Relaxed structures: C2/m Gd3BiO3(100) on P4/nmm BaHfN2(001)

1 cell of Gd3BiO3(100) on 3 of BaHfN2(001), with [010] along [100]; the film is strained by +4.9% and +4.8% in the plane and −4.0% along its normal. The learned potential PET-MAD placed the film on the substrate, for up to three pairs of terminations. DFT then relaxed up to 6 Å on each side of the interface, with the rest of the substrate held and the rest of the film rigid, and the same atoms of each slab alone.

The interface (18 Ba, 8 Bi, 24 Gd, 18 Hf, 36 N and 24 O atoms), relaxed in r2SCAN+rVV10:
128
Lattice="4.1228 0 0 0 12.3684 0 0 0 60.48" pbc="T T F"
Ba 0.004 2.057 7.652
Ba 0.004 6.18 7.652
Ba 0.004 10.303 7.652
N 2.055 4.116 8.001
N 2.055 8.239 8.001
N 2.055 12.362 8.001
Hf 2.061 4.12 9.964
Hf 2.061 8.243 9.964
Hf 2.061 12.366 9.964
N 2.062 2.059 10.687
N 0 4.122 10.685
N 2.062 6.182 10.687
N 0 8.244 10.685
N 2.062 10.305 10.687
N 0 12.367 10.685
Hf 0.001 2.061 11.397
Hf 0.001 6.183 11.397
Hf 0.001 10.306 11.397
N 0 2.061 13.375
N 0 6.184 13.375
N 0 10.307 13.375
Ba 2.061 0 13.593
Ba 2.061 4.123 13.593
Ba 2.061 8.246 13.593
Ba 0 2.061 16.125
Ba 0 6.184 16.125
Ba 0 10.307 16.125
N 2.061 0 16.342
N 2.061 4.123 16.342
N 2.061 8.246 16.342
Hf 2.061 0 18.322
Hf 2.061 4.123 18.322
Hf 2.061 8.246 18.322
N 0 0 19.037
N 2.061 2.061 19.037
N 0 4.123 19.037
N 2.061 6.184 19.037
N 0 8.246 19.037
N 2.061 10.307 19.037
Hf 0 2.061 19.751
Hf 0 6.184 19.751
Hf 0 10.307 19.751
N 0 2.061 21.731
N 0 6.184 21.731
N 0 10.307 21.731
Ba 2.061 0 21.949
Ba 2.061 4.123 21.949
Ba 2.061 8.246 21.949
Ba 0 2.061 24.48
Ba 0 6.184 24.48
Ba 0 10.307 24.48
N 2.061 0 24.698
N 2.061 4.123 24.698
N 2.061 8.246 24.698
Hf 2.061 4.14 26.64
Hf 2.061 8.281 26.718
Hf 2.061 12.312 26.662
N 2.061 2.045 27.237
N 0 4.15 27.329
N 0 12.298 27.318
N 2.061 6.212 27.404
N 0 8.276 27.521
N 2.061 10.297 27.544
Hf 0 2.015 27.902
Hf 0 6.172 28.111
Hf 0 10.372 28.284
N 0 2.032 29.815
Ba 2.061 3.893 30.052
N 0 6.007 30.1
N 0 10.541 30.315
Ba 2.062 8.133 30.415
Ba 2.062 0.393 30.51
Gd 0 5.595 32.367
O 2.061 6.345 32.427
O 0 8.296 32.649
Gd 0 10.499 32.723
Bi 2.061 2.76 33.231
O 2.061 10.195 33.53
Gd 2.061 7.974 33.843
O 0 11.66 34.872
Gd 0 1.568 35.439
Gd 2.061 11.089 35.753
Gd 2.061 4.513 35.949
Bi 0 7.207 35.987
O 2.061 0.86 36.413
O 0 3.581 36.425
O 2.062 4.845 38.042
Bi 4.121 10.536 38.535
Gd 2.061 7.197 38.585
Gd 2.062 0.867 38.699
O 4.121 1.93 39.01
Gd 4.121 4.373 39.067
O 0.001 6.558 39.435
O 2.061 8.135 40.649
Gd 2.061 10.318 41.012
O 2.062 0.391 41.061
Gd 4.121 1.457 41.379
Bi 2.065 4.159 41.539
Gd 4.12 7.493 41.5
O 4.122 9.851 42.037
O 0.001 1.533 43.603
Gd 4.122 3.885 44.145
Bi 2.059 7.224 44.095
Gd 0.001 9.924 44.259
Gd 2.06 1.062 44.627
O 2.059 10.986 44.57
O 2.062 3.246 44.996
O 0 4.823 46.209
Gd 0 7.006 46.572
O 0.001 9.448 46.621
Gd 2.06 10.514 46.939
Bi 0.003 0.847 47.099
Gd 2.059 4.182 47.06
O 2.061 6.539 47.597
O 2.064 10.581 49.166
Bi 4.122 3.9 49.634
Gd 2.062 0.608 49.65
Gd 2.06 6.496 49.819
Gd 4.121 10.115 50.169
O 4.12 7.643 50.266
O 0.001 12.315 50.463
O 2.061 1.42 51.783
O 2.062 6.181 52.127
Gd 2.062 3.659 52.163
Gd 4.12 7.303 52.42
Gd 4.122 0.858 52.454
O 0.001 3.032 52.931
Bi 2.063 9.959 52.874

The strained slab of C2/m Gd3BiO3(100) alone (8 Bi, 24 Gd and 24 O atoms), relaxed in r2SCAN+rVV10:
56
Lattice="4.1228 0 0 0 12.3684 0 0 0 33.6" pbc="T T F"
O 4.12 8.333 6.559
Bi 2.057 1.392 6.817
Gd 4.12 10.536 7.083
Gd 4.121 3.941 7.154
O 2.059 5.122 7.42
Gd 2.059 7.661 7.351
O 2.059 9.913 7.77
O 4.12 11.363 9.117
Gd 4.121 1.225 9.428
O 4.121 3.677 9.358
Gd 2.059 4.809 9.745
Bi 4.121 7.405 9.921
Gd 2.059 10.704 9.929
O 2.059 0.711 10.449
O 2.061 4.811 12.022
Bi 4.12 10.502 12.514
Gd 2.059 7.163 12.564
Gd 2.061 0.833 12.679
O 4.12 1.896 12.989
Gd 4.12 4.34 13.047
O 4.122 6.524 13.415
O 2.06 8.101 14.629
O 2.061 0.357 15.04
Gd 2.06 10.284 14.992
Gd 4.12 1.424 15.359
Bi 2.064 4.125 15.519
Gd 4.119 7.46 15.48
O 4.121 9.817 16.016
O 0 1.499 17.582
Gd 4.121 3.852 18.124
Bi 2.058 7.19 18.074
Gd 0 9.89 18.239
O 2.058 10.953 18.549
Gd 2.059 1.028 18.607
O 2.061 3.212 18.975
O 4.121 4.79 20.189
Gd 4.121 6.973 20.552
O 4.122 9.414 20.6
Gd 2.059 10.481 20.919
Gd 2.057 4.149 21.04
Bi 0.002 0.814 21.079
O 2.06 6.506 21.576
O 2.062 10.547 23.146
Gd 2.061 0.574 23.63
Bi 4.12 3.867 23.613
Gd 2.059 6.462 23.799
Gd 4.12 10.082 24.149
O 4.119 7.609 24.245
O 0 12.281 24.443
O 2.06 1.386 25.762
Gd 2.06 3.625 26.143
O 2.06 6.148 26.107
Gd 4.12 0.824 26.434
Gd 4.119 7.269 26.399
O 0 2.998 26.911
Bi 2.062 9.925 26.854
